Relaxed crystal structures

Sc15CrC8 (P3m1), relaxed in r2SCAN:
{"group": "P3m1", "cell": {"a": 6.628, "c": 11.146}, "sites": [["Sc", "1a", 0, 0, 0], ["Sc", "1a", 0, 0, 0.4929], ["Sc", "1b", "1/3", "2/3", 0.7123], ["Sc", "3d", 0.5001, 0.4999, 0.9952], ["Sc", "3d", 0.5014, 0.4986, 0.4917], ["Sc", "3d", 0.8329, 0.1671, 0.2154], ["Sc", "3d", 0.833, 0.167, 0.7133], ["Cr", "1b", "1/3", "2/3", 0.1945], ["C", "1c", "2/3", "1/3", 0.1038], ["C", "1c", "2/3", "1/3", 0.6016], ["C", "3d", 0.1673, 0.8327, 0.6001], ["C", "3d", 0.1686, 0.8314, 0.105]]}

Sc15RhC8 (P3m1), relaxed in r2SCAN:
{"group": "P3m1", "cell": {"a": 6.624, "c": 11.077}, "sites": [["Sc", "1a", 0, 0, 0], ["Sc", "1a", 0, 0, 0.4813], ["Sc", "1b", "1/3", "2/3", 0.7005], ["Sc", "3d", 0.4983, 0.5017, 0.996], ["Sc", "3d", 0.5003, 0.4997, 0.4756], ["Sc", "3d", 0.832, 0.168, 0.2119], ["Sc", "3d", 0.8317, 0.1683, 0.6994], ["Rh", "1b", "1/3", "2/3", 0.1928], ["C", "1c", "2/3", "1/3", 0.0977], ["C", "1c", "2/3", "1/3", 0.5909], ["C", "3d", 0.1654, 0.8346, 0.1007], ["C", "3d", 0.1675, 0.8325, 0.591]]}

Sc15MgC8 (P3m1), relaxed in r2SCAN:
{"group": "P3m1", "cell": {"a": 6.669, "c": 11.199}, "sites": [["Sc", "1a", 0, 0, 0], ["Sc", "1a", 0, 0, 0.4982], ["Sc", "1b", "1/3", "2/3", 0.2186], ["Sc", "3d", 0.4984, 0.5016, 0.5017], ["Sc", "3d", 0.5014, 0.4986, 1], ["Sc", "3d", 0.8333, 0.1667, 0.2191], ["Sc", "3d", 0.8356, 0.1644, 0.7175], ["Mg", "1b", "1/3", "2/3", 0.7151], ["C", "1c", "2/3", "1/3", 0.1098], ["C", "1c", "2/3", "1/3", 0.6106], ["C", "3d", 0.1629, 0.8371, 0.6063], ["C", "3d", 0.1671, 0.8329, 0.107]]}

Sc15VC8 (P3m1), relaxed in r2SCAN:
{"group": "P3m1", "cell": {"a": 6.615, "c": 11.088}, "sites": [["Sc", "1a", 0, 0, 0], ["Sc", "1a", 0, 0, 0.4923], ["Sc", "1b", "1/3", "2/3", 0.712], ["Sc", "3d", 0.5002, 0.4998, 0.4895], ["Sc", "3d", 0.5035, 0.4965, 0.9908], ["Sc", "3d", 0.8311, 0.1689, 0.2172], ["Sc", "3d", 0.8328, 0.1672, 0.7131], ["V", "1b", "1/3", "2/3", 0.1892], ["C", "1c", "2/3", "1/3", 0.105], ["C", "1c", "2/3", "1/3", 0.6019], ["C", "3d", 0.167, 0.833, 0.6013], ["C", "3d", 0.1772, 0.8228, 0.1104]]}

Sc15VC8 (P3m1), relaxed in PBEsol:
{"group": "P3m1", "cell": {"a": 6.522, "c": 11.095}, "sites": [["Sc", "1a", 0, 0, 0], ["Sc", "1a", 0, 0, 0.4911], ["Sc", "1b", "1/3", "2/3", 0.7097], ["Sc", "3d", 0.4998, 0.5002, 0.4879], ["Sc", "3d", 0.5031, 0.4969, 0.9905], ["Sc", "3d", 0.831, 0.169, 0.215], ["Sc", "3d", 0.8328, 0.1672, 0.7104], ["V", "1b", "1/3", "2/3", 0.1875], ["C", "1c", "2/3", "1/3", 0.1026], ["C", "1c", "2/3", "1/3", 0.5996], ["C", "3d", 0.1669, 0.8331, 0.5997], ["C", "3d", 0.1766, 0.8234, 0.1088]]}

Sc15MoC8 (P3m1), relaxed in r2SCAN:
{"group": "P3m1", "cell": {"a": 6.626, "c": 11.038}, "sites": [["Sc", "1a", 0, 0, 0], ["Sc", "1a", 0, 0, 0.491], ["Sc", "1b", "1/3", "2/3", 0.711], ["Sc", "3d", 0.5001, 0.4999, 0.4875], ["Sc", "3d", 0.5041, 0.4959, 0.9883], ["Sc", "3d", 0.8299, 0.1701, 0.2177], ["Sc", "3d", 0.8326, 0.1674, 0.7119], ["Mo", "1b", "1/3", "2/3", 0.1934], ["C", "1c", "2/3", "1/3", 0.1037], ["C", "1c", "2/3", "1/3", 0.6005], ["C", "3d", 0.1671, 0.8329, 0.5999], ["C", "3d", 0.1768, 0.8232, 0.1105]]}

Sc15IrC8 (P3m1), relaxed in r2SCAN:
{"group": "P3m1", "cell": {"a": 6.613, "c": 11.016}, "sites": [["Sc", "1a", 0, 0, 0], ["Sc", "1a", 0, 0, 0.477], ["Sc", "1b", "1/3", "2/3", 0.6957], ["Sc", "3d", 0.4998, 0.5002, 0.469], ["Sc", "3d", 0.4996, 0.5004, 0.9914], ["Sc", "3d", 0.8309, 0.1691, 0.211], ["Sc", "3d", 0.8314, 0.1686, 0.6949], ["Ir", "1b", "1/3", "2/3", 0.1894], ["C", "1c", "2/3", "1/3", 0.0946], ["C", "1c", "2/3", "1/3", 0.5864], ["C", "3d", 0.168, 0.832, 0.0999], ["C", "3d", 0.1675, 0.8325, 0.5869]]}

Sc16IrC8 (P-3m1), relaxed in r2SCAN:
{"group": "P-3m1", "cell": {"a": 6.706, "c": 11.55}, "sites": [["Ir", "1a", 0, 0, 0], ["C", "2c", 0, 0, 0.2704], ["C", "6i", 0.4986, 0.5014, 0.2544], ["Sc", "2d", "1/3", "2/3", 0.1518], ["Sc", "2d", "1/3", "2/3", 0.6367], ["Sc", "6i", 0.1687, 0.8313, 0.3664], ["Sc", "6i", 0.164, 0.836, 0.8453]]}

LiSc15C8 (P3m1), relaxed in r2SCAN:
{"group": "P3m1", "cell": {"a": 6.667, "c": 11.263}, "sites": [["Li", "1a", 0, 0, 0], ["Sc", "1a", 0, 0, 0.4812], ["Sc", "1b", "1/3", "2/3", 0.2035], ["Sc", "1b", "1/3", "2/3", 0.6996], ["Sc", "3d", 0.4965, 0.5035, 0.9853], ["Sc", "3d", 0.4997, 0.5003, 0.4803], ["Sc", "3d", 0.8311, 0.1689, 0.6979], ["Sc", "3d", 0.836, 0.164, 0.196], ["C", "1c", "2/3", "1/3", 0.0892], ["C", "1c", "2/3", "1/3", 0.5902], ["C", "3d", 0.1661, 0.8339, 0.5935], ["C", "3d", 0.1719, 0.8281, 0.0962]]}

Sc15MnC8 (P3m1), relaxed in r2SCAN:
{"group": "P3m1", "cell": {"a": 6.625, "c": 11.142}, "sites": [["Sc", "1a", 0, 0, 0], ["Sc", "1a", 0, 0, 0.4961], ["Sc", "1b", "1/3", "2/3", 0.7154], ["Sc", "3d", 0.5001, 0.4999, 0.9968], ["Sc", "3d", 0.5007, 0.4993, 0.4943], ["Sc", "3d", 0.8331, 0.1669, 0.2184], ["Sc", "3d", 0.833, 0.167, 0.716], ["Mn", "1b", "1/3", "2/3", 0.1973], ["C", "1c", "2/3", "1/3", 0.1073], ["C", "1c", "2/3", "1/3", 0.6055], ["C", "3d", 0.1672, 0.8328, 0.6037], ["C", "3d", 0.1683, 0.8317, 0.1077]]}
